Relaxed point defects in MgZnSn2As4 (I-4)

Each is one defect in a periodic cell, named by the atoms that it adds and removes. Nearby atoms may have rearranged, and its site needn't be the most stable one. Unless it was free, the lattice is the bulk crystal's, which may come from another functional.

One interstitial Fe atom (As24FeMg6Sn12Zn6, charge +3, atomic moments summing to 4.2 μB), relaxed in r2SCAN+rVV10:
49
Lattice="2.9711 -8.9134 -5.9239 2.9711 8.9134 -5.9239 8.9134 -2.9711 5.9239" pbc="T T T"
Zn 6.028 -2.97 -8.901
As 4.491 -4.415 -7.497
As 7.352 -1.522 -7.46
As 4.536 1.609 -7.419
Mg 8.899 -2.958 -5.981
Sn 5.931 0.008 -5.912
Mg 8.906 2.962 -5.933
Mg 3.01 8.895 -5.893
Sn 5.985 -5.98 -5.824
Mg 2.981 -2.966 -5.831
As 10.269 -1.382 -4.468
As 4.353 -7.367 -4.358
As 13.333 -4.542 -4.365
As 7.511 -4.445 -4.402
As 4.405 -1.424 -4.372
As 7.485 1.443 -4.411
As 4.383 4.521 -4.427
Sn 5.956 -8.91 -2.972
Zn 8.822 -5.941 -2.977
Sn 11.858 -2.772 -2.979
Zn 8.88 0.018 -3.001
Sn 5.916 2.966 -2.999
Zn 2.986 -5.907 -2.939
Fe 11.905 -5.943 -2.927
Sn 5.938 -2.956 -2.917
Zn 2.987 -0.047 -2.915
As 10.38 -4.508 -1.591
As 10.369 1.372 -1.59
As 7.446 4.555 -1.593
As 10.297 -10.551 -1.471
As 7.485 -7.353 -1.526
As 4.411 -4.526 -1.507
As 1.542 -1.423 -1.493
As 7.53 -1.403 -1.519
As 4.388 1.437 -1.521
Sn 8.907 2.96 -0.193
Sn 8.924 -8.884 -0.007
Sn 2.999 -2.963 0.006
Mg 5.938 0.01 -0.003
Mg 11.869 0.029 -0.003
Sn 8.866 -2.962 0.075
As 10.483 -7.493 1.534
As 7.352 -4.45 1.536
As 10.559 -1.598 1.507
As 4.547 -1.519 1.526
As 7.466 1.556 1.586
Zn 5.944 -2.973 2.915
Sn 8.949 -5.939 2.962
Sn 8.938 -0.215 2.988
